Relaxed structures: Pm-3m ScPt(110) on P-6m2 WC(10-11)

5 cells of ScPt(110) on 7 of WC(10-11), with [1-1-1] along [1-10-1]; the film is strained by +1.6% and −0.4% in the plane and −0.3% along its normal. The learned potential PET-MAD placed the film on the substrate, for up to three pairs of terminations. DFT then relaxed up to 6 Å on each side of the interface, with the rest of the substrate held and the rest of the film rigid, and the same atoms of each slab alone.

The interface (49 C, 25 Pt, 25 Sc and 49 W atoms), relaxed in r2SCAN+rVV10:
148
Lattice="4.3574 3.7887 0 -7.2623 11.366 0 0 0 36" pbc="T T F"
C -0.003 2.945 6.512
C 2.902 2.945 6.512
C -1.455 6.734 6.512
C 1.45 6.734 6.512
C -5.812 10.522 6.512
C -2.908 10.522 6.512
C -0.003 10.522 6.512
W 1.454 1.397 6.799
W -2.903 5.185 6.799
W 0.002 5.185 6.799
W 2.907 5.185 6.799
W -4.355 8.974 6.799
W -1.45 8.974 6.799
W -2.903 12.763 6.799
C 0 0.858 8.355
C -1.453 4.646 8.355
C 1.452 4.646 8.355
C -2.905 8.435 8.355
C -0.001 8.435 8.355
C -4.358 12.224 8.355
C -1.453 12.224 8.355
W -0.001 3.023 8.647
W 2.904 3.023 8.647
W -1.453 6.812 8.647
W 1.452 6.812 8.647
W -5.81 10.601 8.647
W -2.906 10.601 8.647
W -0.001 10.601 8.647
C -1.454 2.513 10.25
C 1.451 2.513 10.25
C -2.906 6.301 10.25
C -0.001 6.301 10.25
C -4.359 10.09 10.25
C -1.454 10.09 10.25
C -2.906 13.879 10.25
W 0 0.902 10.554
W -1.452 4.69 10.554
W 1.452 4.69 10.554
W -2.905 8.479 10.554
W 0 8.479 10.554
W -4.357 12.268 10.554
W -1.452 12.268 10.554
C 0 4.182 12.133
C 2.905 4.182 12.133
C -4.357 7.971 12.133
C -1.452 7.971 12.133
C 1.452 7.971 12.133
C -5.81 11.759 12.133
C -2.905 11.759 12.133
W -1.452 2.566 12.447
W 1.452 2.566 12.447
W -2.905 6.355 12.447
W 0 6.355 12.447
W -4.357 10.143 12.447
W -1.452 10.143 12.447
W -2.905 13.932 12.447
C -0.013 2.059 14.023
C -1.452 5.847 14.035
C 1.44 5.843 14.036
C -5.805 9.641 13.998
C -2.894 9.642 14.01
C 0.012 9.642 14.021
C -4.361 13.428 14.006
W -0.014 4.227 14.339
W 2.89 4.234 14.322
W -4.343 8.032 14.318
W -1.441 8.025 14.33
W 1.451 8.017 14.339
W -5.817 11.816 14.309
W -2.9 11.819 14.306
C -1.481 3.715 15.933
C 1.419 3.712 15.912
C -2.877 7.544 15.904
C -0.001 7.521 15.921
C -4.348 11.319 15.874
C -1.428 11.329 15.873
C -2.917 15.093 15.867
W -0.025 2.075 16.233
W -5.798 9.712 16.169
W -2.867 9.723 16.201
W 0.023 9.72 16.225
W -4.373 13.466 16.186
W -1.467 5.896 16.258
W 1.422 5.866 16.259
C -2.91 12.967 17.646
C -4.325 9.239 17.729
C 1.439 1.538 17.785
C 2.862 5.323 17.852
C -0.066 5.368 17.859
C -2.936 5.479 17.86
C -1.375 9.297 17.878
W 0.011 7.6 18.035
W -2.875 7.673 18.03
W -4.28 11.367 18.019
W -1.405 11.457 17.99
W -2.925 15.073 18.027
W -1.514 3.717 18.083
W 1.391 3.673 18.076
Sc 0.293 9.804 19.962
Pt -4.871 9.252 20.124
Pt -3.493 13.494 20.148
Sc 2.785 5.07 20.244
Sc -0.58 5.71 20.167
Sc -5.791 12.079 20.338
Pt 0.434 3.281 20.518
Pt 1.668 7.488 20.471
Pt -1.86 8.098 20.469
Sc -2.662 10.792 20.454
Sc -2.018 13.33 22.433
Sc 2.223 2.787 22.535
Pt -2.408 5.964 22.534
Sc -3.432 8.572 22.549
Pt 1.029 5.346 22.629
Sc -0.123 7.865 22.603
Pt -1.126 10.403 22.643
Pt -4.192 11.432 22.631
Pt -0.026 0.961 22.662
Sc -1.156 3.498 22.697
Pt 0.422 3.062 24.89
Sc 2.6 4.957 24.89
Sc -0.595 5.714 24.89
Sc -3.79 6.472 24.89
Pt 1.584 7.609 24.89
Pt -1.612 8.366 24.89
Pt -4.807 9.124 24.89
Sc -2.628 11.018 24.89
Sc -5.824 11.776 24.89
Pt -3.645 13.671 24.89
Pt -0.167 0.776 27.216
Sc 2.017 2.672 27.171
Sc -1.178 3.429 27.171
Pt 0.995 5.323 27.216
Pt -2.2 6.08 27.216
Sc -0.017 7.976 27.171
Sc -3.212 8.733 27.171
Pt -1.038 10.627 27.216
Pt -4.234 11.385 27.216
Sc -2.05 13.28 27.171
Pt 0.418 3.046 29.254
Pt 1.58 7.592 29.254
Pt -1.615 8.35 29.254
Pt -4.811 9.108 29.254
Pt -3.648 13.654 29.254
Sc 2.599 4.944 29.492
Sc -0.596 5.701 29.492
Sc -3.792 6.459 29.492
Sc -2.63 11.006 29.492
Sc -5.825 11.763 29.492

The strained slab of Pm-3m ScPt(110) alone (25 Pt and 25 Sc atoms), relaxed in r2SCAN+rVV10:
50
Lattice="4.3574 3.7887 0 -7.2623 11.366 0 0 0 22.4" pbc="T T F"
Sc 2.576 4.95 6.594
Sc -0.619 5.707 6.594
Sc -3.814 6.465 6.594
Sc -2.652 11.011 6.594
Sc -5.848 11.769 6.594
Pt 0.397 3.054 6.823
Pt 1.559 7.601 6.823
Pt -1.636 8.358 6.823
Pt -4.832 9.116 6.823
Pt -3.67 13.662 6.823
Pt -0.185 0.782 8.883
Sc 1.995 2.676 8.912
Sc -1.201 3.434 8.912
Pt 0.977 5.328 8.883
Pt -2.219 6.086 8.883
Sc -0.039 7.981 8.912
Sc -3.234 8.738 8.912
Pt -1.057 10.632 8.883
Pt -4.252 11.39 8.883
Sc -2.072 13.285 8.912
Pt 0.398 3.056 11.2
Sc 2.576 4.951 11.2
Sc -0.619 5.708 11.2
Sc -3.814 6.466 11.2
Pt 1.56 7.603 11.2
Pt -1.636 8.361 11.2
Pt -4.831 9.118 11.2
Sc -2.653 11.013 11.2
Sc -5.848 11.77 11.2
Pt -3.669 13.665 11.2
Pt -0.191 0.77 13.526
Sc 1.993 2.666 13.481
Sc -1.202 3.424 13.481
Pt 0.971 5.317 13.526
Pt -2.224 6.075 13.526
Sc -0.041 7.97 13.481
Sc -3.236 8.728 13.481
Pt -1.062 10.621 13.526
Pt -4.258 11.379 13.526
Sc -2.074 13.274 13.481
Pt 0.394 3.04 15.565
Pt 1.556 7.586 15.565
Pt -1.639 8.344 15.565
Pt -4.835 9.102 15.565
Pt -3.673 13.648 15.565
Sc 2.575 4.938 15.802
Sc -0.62 5.696 15.802
Sc -3.816 6.453 15.802
Sc -2.654 11 15.802
Sc -5.849 11.757 15.802
